Relaxed structures from a DFT study of Cu(CH3N(CH3)CH2CH(CH2)O) adsorbed on Al-terminated θ-CuAl2(001)

They can include metastable forms and reference structures, such as a clean host or a free molecule. Learned potentials proposed many of the starting structures, and made any amorphous part.

A slab (Al64C5Cu25H11NO), relaxed in rev-vdW-DF2 with the first 48 atoms held:
107
Lattice="12.0884 0 0 0 12.0884 0 0 0 25" pbc="T T F"
Al 3.979 0.957 6
Al 10.023 0.957 6
Al 0.957 2.065 6
Al 7.001 2.065 6
Al 5.088 3.979 6
Al 11.132 3.979 6
Al 2.065 5.088 6
Al 8.11 5.088 6
Al 3.979 7.001 6
Al 10.023 7.001 6
Al 0.957 8.11 6
Al 7.001 8.11 6
Al 5.088 10.023 6
Al 11.132 10.023 6
Al 2.065 11.132 6
Al 8.11 11.132 6
Cu 0 0 7.218
Cu 6.044 0 7.218
Cu 3.022 3.022 7.218
Cu 9.066 3.022 7.218
Cu 0 6.044 7.218
Cu 6.044 6.044 7.218
Cu 3.022 9.066 7.218
Cu 9.066 9.066 7.218
Al 2.065 0.957 8.435
Al 8.11 0.957 8.435
Al 5.088 2.065 8.435
Al 11.132 2.065 8.435
Al 0.957 3.979 8.435
Al 7.001 3.979 8.435
Al 3.979 5.088 8.435
Al 10.023 5.088 8.435
Al 2.065 7.001 8.435
Al 8.11 7.001 8.435
Al 5.088 8.11 8.435
Al 11.132 8.11 8.435
Al 0.957 10.023 8.435
Al 7.001 10.023 8.435
Al 3.979 11.132 8.435
Al 10.023 11.132 8.435
Cu 0 0 9.653
Cu 6.044 0 9.653
Cu 3.022 3.022 9.653
Cu 9.066 3.022 9.653
Cu 0 6.044 9.653
Cu 6.044 6.044 9.653
Cu 3.022 9.066 9.653
Cu 9.066 9.066 9.653
Al 2.101 11.168 10.738
Al 10.012 0.937 10.81
Al 3.988 0.958 10.835
Al 0.94 2.077 10.836
Al 5.113 3.953 10.798
Al 11.131 3.961 10.83
Al 2.082 5.058 10.83
Al 8.112 5.059 10.829
Al 3.976 6.977 10.821
Al 9.972 6.957 10.751
Al 7.008 8.125 10.832
Al 0.942 8.17 10.818
Al 5.112 10.008 10.818
Al 8.128 11.136 10.801
Al 7.016 2.056 10.855
Al 11.102 10.068 10.915
Cu 0.014 6.051 12.017
Cu 6.045 0.011 12.13
Cu 3 2.997 12.134
Cu 9.066 3.005 12.138
Cu 6.059 6.05 12.111
Cu 3.034 9.02 12.129
Cu 12.046 12.087 12.144
Cu 9.095 9.067 12.15
Al 11.171 8.099 12.985
Al 8.257 0.793 13.057
Al 2.075 0.909 13.114
Al 5.132 2.126 13.105
Al 11.178 2.124 13.093
Al 6.993 3.977 13.138
Al 4.053 5.007 13.145
Al 2.193 6.857 13.088
Al 8.178 6.921 13.08
Al 5.173 8.163 13.095
Al 7.022 10.038 13.133
Al 1.131 10.173 13.099
Al 3.952 11.136 13.095
Al 10.055 5.038 13.231
Al 1.002 3.995 13.295
Al 10.087 11.035 13.49
O 0.13 9.079 14.239
Cu 0.044 6.088 14.363
C 10.594 10.553 15.413
C 11.649 9.459 15.549
H 10.116 7.939 15.711
H 9.654 10.262 15.913
H 10.934 11.486 15.889
H 0.43 9.815 16.126
N 11.913 6.976 16.219
H 1.711 7.95 16.177
C 11.066 8.208 16.207
H 10.22 5.77 16.624
C 1.151 7.255 16.814
H 1.716 6.316 16.879
H 11.789 5.027 17.04
C 11.214 5.963 17.048
H 10.827 8.485 17.254
H 1.04 7.687 17.828
H 11.107 6.322 18.09

A slab (Al64C5Cu25H11NO), relaxed in rev-vdW-DF2 with the first 48 atoms held:
107
Lattice="12.0884 0 0 0 12.0884 0 0 0 25" pbc="T T F"
Al 3.979 0.957 6
Al 10.023 0.957 6
Al 0.957 2.065 6
Al 7.001 2.065 6
Al 5.088 3.979 6
Al 11.132 3.979 6
Al 2.065 5.088 6
Al 8.11 5.088 6
Al 3.979 7.001 6
Al 10.023 7.001 6
Al 0.957 8.11 6
Al 7.001 8.11 6
Al 5.088 10.023 6
Al 11.132 10.023 6
Al 2.065 11.132 6
Al 8.11 11.132 6
Cu 0 0 7.218
Cu 6.044 0 7.218
Cu 3.022 3.022 7.218
Cu 9.066 3.022 7.218
Cu 0 6.044 7.218
Cu 6.044 6.044 7.218
Cu 3.022 9.066 7.218
Cu 9.066 9.066 7.218
Al 2.065 0.957 8.435
Al 8.11 0.957 8.435
Al 5.088 2.065 8.435
Al 11.132 2.065 8.435
Al 0.957 3.979 8.435
Al 7.001 3.979 8.435
Al 3.979 5.088 8.435
Al 10.023 5.088 8.435
Al 2.065 7.001 8.435
Al 8.11 7.001 8.435
Al 5.088 8.11 8.435
Al 11.132 8.11 8.435
Al 0.957 10.023 8.435
Al 7.001 10.023 8.435
Al 3.979 11.132 8.435
Al 10.023 11.132 8.435
Cu 0 0 9.653
Cu 6.044 0 9.653
Cu 3.022 3.022 9.653
Cu 9.066 3.022 9.653
Cu 0 6.044 9.653
Cu 6.044 6.044 9.653
Cu 3.022 9.066 9.653
Cu 9.066 9.066 9.653
Al 3.923 6.999 10.731
Al 10.037 0.929 10.83
Al 3.978 1.009 10.849
Al 0.986 2.079 10.809
Al 7.005 2.086 10.801
Al 11.188 3.953 10.797
Al 8.105 5.083 10.79
Al 9.999 6.975 10.795
Al 0.946 8.122 10.768
Al 6.989 8.11 10.816
Al 5.1 10.022 10.815
Al 11.143 10.019 10.82
Al 8.127 11.139 10.814
Al 2.1 11.181 10.799
Al 5.114 3.965 10.866
Al 1.984 5.053 10.861
Cu 0.01 0.009 12.113
Cu 9.154 2.952 12.071
Cu 12.063 6.063 12.105
Cu 3.023 9.083 12.13
Cu 9.065 9.051 12.114
Cu 6.056 12.073 12.106
Cu 5.998 6.012 12.191
Cu 3.064 3.154 12.28
Al 3.608 5.545 12.907
Al 11.297 2.147 13.05
Al 5.206 8.248 13.014
Al 8.153 0.91 13.107
Al 5.258 2.025 13.114
Al 10.034 5.058 13.086
Al 8.157 6.946 13.094
Al 11.094 8.157 13.103
Al 0.938 10.088 13.106
Al 10 11.143 13.119
Al 3.91 11.24 13.083
Al 2.042 1.034 13.173
Al 7.406 4.061 13.243
Al 7.062 10.062 13.168
Al 1.604 7.473 13.356
Al 0.912 4.088 13.466
Cu 5.213 4.225 13.997
O 2.727 6.362 14.374
C 0.999 4.895 15.348
H 0.126 5.565 15.432
C 2.291 5.642 15.604
H 3.081 3.625 15.723
H 4.649 6.94 15.699
N 4.751 4.837 15.955
H 0.864 4.099 16.1
C 3.301 4.616 16.152
H 6.248 6.304 16.165
C 5.166 6.204 16.326
H 2.187 6.464 16.334
H 5.17 2.849 16.561
H 6.557 3.968 16.631
C 5.479 3.872 16.813
H 3.084 4.563 17.241
H 4.937 6.404 17.391
H 5.263 4.069 17.881

A slab (Al64C5Cu25H11NO), relaxed in rev-vdW-DF2 with the first 48 atoms held:
107
Lattice="12.0884 0 0 0 12.0884 0 0 0 25" pbc="T T F"
Al 3.979 0.957 6
Al 10.023 0.957 6
Al 0.957 2.065 6
Al 7.001 2.065 6
Al 5.088 3.979 6
Al 11.132 3.979 6
Al 2.065 5.088 6
Al 8.11 5.088 6
Al 3.979 7.001 6
Al 10.023 7.001 6
Al 0.957 8.11 6
Al 7.001 8.11 6
Al 5.088 10.023 6
Al 11.132 10.023 6
Al 2.065 11.132 6
Al 8.11 11.132 6
Cu 0 0 7.218
Cu 6.044 0 7.218
Cu 3.022 3.022 7.218
Cu 9.066 3.022 7.218
Cu 0 6.044 7.218
Cu 6.044 6.044 7.218
Cu 3.022 9.066 7.218
Cu 9.066 9.066 7.218
Al 2.065 0.957 8.435
Al 8.11 0.957 8.435
Al 5.088 2.065 8.435
Al 11.132 2.065 8.435
Al 0.957 3.979 8.435
Al 7.001 3.979 8.435
Al 3.979 5.088 8.435
Al 10.023 5.088 8.435
Al 2.065 7.001 8.435
Al 8.11 7.001 8.435
Al 5.088 8.11 8.435
Al 11.132 8.11 8.435
Al 0.957 10.023 8.435
Al 7.001 10.023 8.435
Al 3.979 11.132 8.435
Al 10.023 11.132 8.435
Cu 0 0 9.653
Cu 6.044 0 9.653
Cu 3.022 3.022 9.653
Cu 9.066 3.022 9.653
Cu 0 6.044 9.653
Cu 6.044 6.044 9.653
Cu 3.022 9.066 9.653
Cu 9.066 9.066 9.653
Al 3.963 0.94 10.844
Al 10.03 0.939 10.816
Al 6.998 2.082 10.813
Al 11.192 3.925 10.795
Al 5.095 3.974 10.816
Al 2.077 5.096 10.813
Al 8.118 5.104 10.813
Al 3.973 6.99 10.824
Al 10.004 6.989 10.805
Al 0.93 8.101 10.817
Al 6.993 8.1 10.832
Al 5.127 9.992 10.752
Al 11.134 10.025 10.829
Al 8.121 11.15 10.821
Al 2.07 11.167 10.829
Al 1.025 2.002 10.912
Cu 3.007 9.084 12.019
Cu 6.039 0.013 12.135
Cu 9.075 3.031 12.105
Cu 12.083 6.05 12.105
Cu 6.031 6.059 12.128
Cu 9.042 9.075 12.116
Cu 0.051 0.004 12.184
Cu 3.023 2.996 12.159
Al 8.161 0.938 13.1
Al 11.136 2.128 13.086
Al 5.198 2.184 13.054
Al 0.918 4.014 13.101
Al 7.041 4.02 13.14
Al 3.928 5.135 13.085
Al 9.994 5.123 13.079
Al 8.127 6.977 13.118
Al 11.063 8.063 13.14
Al 0.842 9.905 13.09
Al 6.923 9.956 13.071
Al 4.047 11.061 13.076
Al 10.002 11.152 13.12
Al 2.016 6.985 13.228
Al 5.055 8.066 13.244
Al 1.772 1.306 13.607
O 3.063 12.065 14.225
Cu 2.971 9.029 14.358
C 1.833 1.378 15.645
C 2.817 0.213 15.66
H 1.201 10.908 15.934
H 2.263 2.311 16.037
H 3.791 0.476 16.107
H 0.892 1.168 16.173
H 4.907 10.607 16.185
N 2.945 9.788 16.257
C 2.21 11.083 16.345
H 1.181 8.692 16.672
H 4.803 8.94 16.789
C 4.314 9.922 16.805
H 2.703 7.817 16.995
C 2.201 8.791 17.066
H 2.099 11.349 17.417
H 4.279 10.301 17.844
H 2.159 9.108 18.125

A slab (Al64C5Cu25H11NO), relaxed in rev-vdW-DF2 with the first 48 atoms held:
107
Lattice="12.0884 0 0 0 12.0884 0 0 0 25" pbc="T T F"
Al 3.979 0.957 6
Al 10.023 0.957 6
Al 0.957 2.065 6
Al 7.001 2.065 6
Al 5.088 3.979 6
Al 11.132 3.979 6
Al 2.065 5.088 6
Al 8.11 5.088 6
Al 3.979 7.001 6
Al 10.023 7.001 6
Al 0.957 8.11 6
Al 7.001 8.11 6
Al 5.088 10.023 6
Al 11.132 10.023 6
Al 2.065 11.132 6
Al 8.11 11.132 6
Cu 0 0 7.218
Cu 6.044 0 7.218
Cu 3.022 3.022 7.218
Cu 9.066 3.022 7.218
Cu 0 6.044 7.218
Cu 6.044 6.044 7.218
Cu 3.022 9.066 7.218
Cu 9.066 9.066 7.218
Al 2.065 0.957 8.435
Al 8.11 0.957 8.435
Al 5.088 2.065 8.435
Al 11.132 2.065 8.435
Al 0.957 3.979 8.435
Al 7.001 3.979 8.435
Al 3.979 5.088 8.435
Al 10.023 5.088 8.435
Al 2.065 7.001 8.435
Al 8.11 7.001 8.435
Al 5.088 8.11 8.435
Al 11.132 8.11 8.435
Al 0.957 10.023 8.435
Al 7.001 10.023 8.435
Al 3.979 11.132 8.435
Al 10.023 11.132 8.435
Cu 0 0 9.653
Cu 6.044 0 9.653
Cu 3.022 3.022 9.653
Cu 9.066 3.022 9.653
Cu 0 6.044 9.653
Cu 6.044 6.044 9.653
Cu 3.022 9.066 9.653
Cu 9.066 9.066 9.653
Al 3.964 0.938 10.804
Al 9.97 0.947 10.842
Al 7.024 2.037 10.844
Al 0.959 2.088 10.812
Al 5.118 3.939 10.815
Al 11.138 3.982 10.813
Al 2.079 5.104 10.81
Al 8.127 5.093 10.806
Al 3.964 6.993 10.819
Al 10.013 6.988 10.82
Al 0.957 8.132 10.818
Al 6.983 8.113 10.82
Al 5.09 10.017 10.823
Al 11.152 9.996 10.799
Al 2.067 11.129 10.827
Al 8.102 11.148 10.834
Cu 12.044 0.004 12.039
Cu 6.059 0.001 12.141
Cu 3.01 3.013 12.126
Cu 9.059 2.997 12.149
Cu 6.03 6.04 12.117
Cu 12.086 6.08 12.11
Cu 9.055 9.043 12.122
Cu 3.006 9.079 12.128
Al 11.23 2.21 13.045
Al 9.903 11.147 13.015
Al 5.057 2.091 13.094
Al 6.955 3.999 13.086
Al 0.992 4.06 13.144
Al 3.929 5.119 13.094
Al 10.032 5.097 13.129
Al 8.148 6.929 13.101
Al 2.086 6.989 13.115
Al 5.06 8.095 13.137
Al 11.223 8.206 13.07
Al 6.91 9.928 13.071
Al 3.949 11.16 13.106
Al 2.084 0.941 13.167
Al 1.014 10.094 13.269
Al 7.721 1.356 13.499
Cu 0.031 0.17 14.396
O 9.915 11.505 14.726
C 7.986 0.799 15.432
H 7.142 0.113 15.622
H 10.28 2.054 15.748
C 9.306 0.113 15.802
H 7.82 1.679 16.078
H 0.398 2.618 16.205
N 11.718 0.655 16.352
C 10.309 1.136 16.361
H 9.114 11.444 16.588
H 1.556 1.397 16.803
C 0.511 1.733 16.846
H 11.279 10.719 16.799
H 0.844 11.246 17.205
C 11.876 11.544 17.204
H 10.014 1.407 17.395
H 0.256 1.998 17.89
H 11.558 11.76 18.242

A slab (Al64C5Cu25H11NO), relaxed in rev-vdW-DF2 with the first 48 atoms held:
107
Lattice="12.0884 0 0 0 12.0884 0 0 0 25" pbc="T T F"
Al 3.979 0.957 6
Al 10.023 0.957 6
Al 0.957 2.065 6
Al 7.001 2.065 6
Al 5.088 3.979 6
Al 11.132 3.979 6
Al 2.065 5.088 6
Al 8.11 5.088 6
Al 3.979 7.001 6
Al 10.023 7.001 6
Al 0.957 8.11 6
Al 7.001 8.11 6
Al 5.088 10.023 6
Al 11.132 10.023 6
Al 2.065 11.132 6
Al 8.11 11.132 6
Cu 0 0 7.218
Cu 6.044 0 7.218
Cu 3.022 3.022 7.218
Cu 9.066 3.022 7.218
Cu 0 6.044 7.218
Cu 6.044 6.044 7.218
Cu 3.022 9.066 7.218
Cu 9.066 9.066 7.218
Al 2.065 0.957 8.435
Al 8.11 0.957 8.435
Al 5.088 2.065 8.435
Al 11.132 2.065 8.435
Al 0.957 3.979 8.435
Al 7.001 3.979 8.435
Al 3.979 5.088 8.435
Al 10.023 5.088 8.435
Al 2.065 7.001 8.435
Al 8.11 7.001 8.435
Al 5.088 8.11 8.435
Al 11.132 8.11 8.435
Al 0.957 10.023 8.435
Al 7.001 10.023 8.435
Al 3.979 11.132 8.435
Al 10.023 11.132 8.435
Cu 0 0 9.653
Cu 6.044 0 9.653
Cu 3.022 3.022 9.653
Cu 9.066 3.022 9.653
Cu 0 6.044 9.653
Cu 6.044 6.044 9.653
Cu 3.022 9.066 9.653
Cu 9.066 9.066 9.653
Al 0.904 8.16 10.708
Al 3.965 0.965 10.826
Al 0.955 2.082 10.794
Al 7.036 2.066 10.825
Al 5.135 3.929 10.752
Al 11.151 3.968 10.805
Al 8.122 5.085 10.834
Al 3.92 6.991 10.816
Al 10.011 6.978 10.835
Al 7.029 8.114 10.842
Al 5.118 10.016 10.823
Al 11.12 10.039 10.838
Al 2.08 11.164 10.812
Al 8.133 11.151 10.8
Al 10.031 0.966 10.858
Al 2.017 5.054 10.916
Cu 6.024 6.05 12.028
Cu 6.042 0.008 12.109
Cu 12.072 0.002 12.132
Cu 9.104 3.016 12.138
Cu 3.034 3.05 12.142
Cu 9.087 9.03 12.144
Cu 3.081 9.107 12.113
Cu -0.001 5.975 12.164
Al 3.964 5.134 12.99
Al 1.897 7.219 13.033
Al 2.035 0.998 13.144
Al 8.104 0.957 13.145
Al 5.192 2.139 13.057
Al 11.327 2.232 13.056
Al 9.951 5.141 13.096
Al 11.186 8.117 13.103
Al 5.215 8.217 13.127
Al 0.956 10.001 13.086
Al 7.069 10.08 13.138
Al 3.917 11.241 13.089
Al 9.95 11.175 13.108
Al 7.083 4.006 13.239
Al 8.052 7.027 13.315
Al 1.11 4.027 13.56
O 2.979 6.252 14.176
Cu 5.939 6.008 14.389
C 1.868 4.453 15.432
C 2.523 5.826 15.504
H 2.561 3.626 15.647
H 4.564 3.618 15.811
H 1.73 6.545 15.785
H 1.062 4.393 16.183
N 5.048 5.643 16.254
H 6.164 3.87 16.527
C 3.667 6.174 16.479
H 3.767 7.27 16.457
C 5.116 4.194 16.561
H 5.933 7.429 16.988
H 6.969 5.979 17.078
C 5.945 6.353 17.204
H 3.346 5.883 17.5
H 4.698 3.995 17.567
H 5.619 6.182 18.248
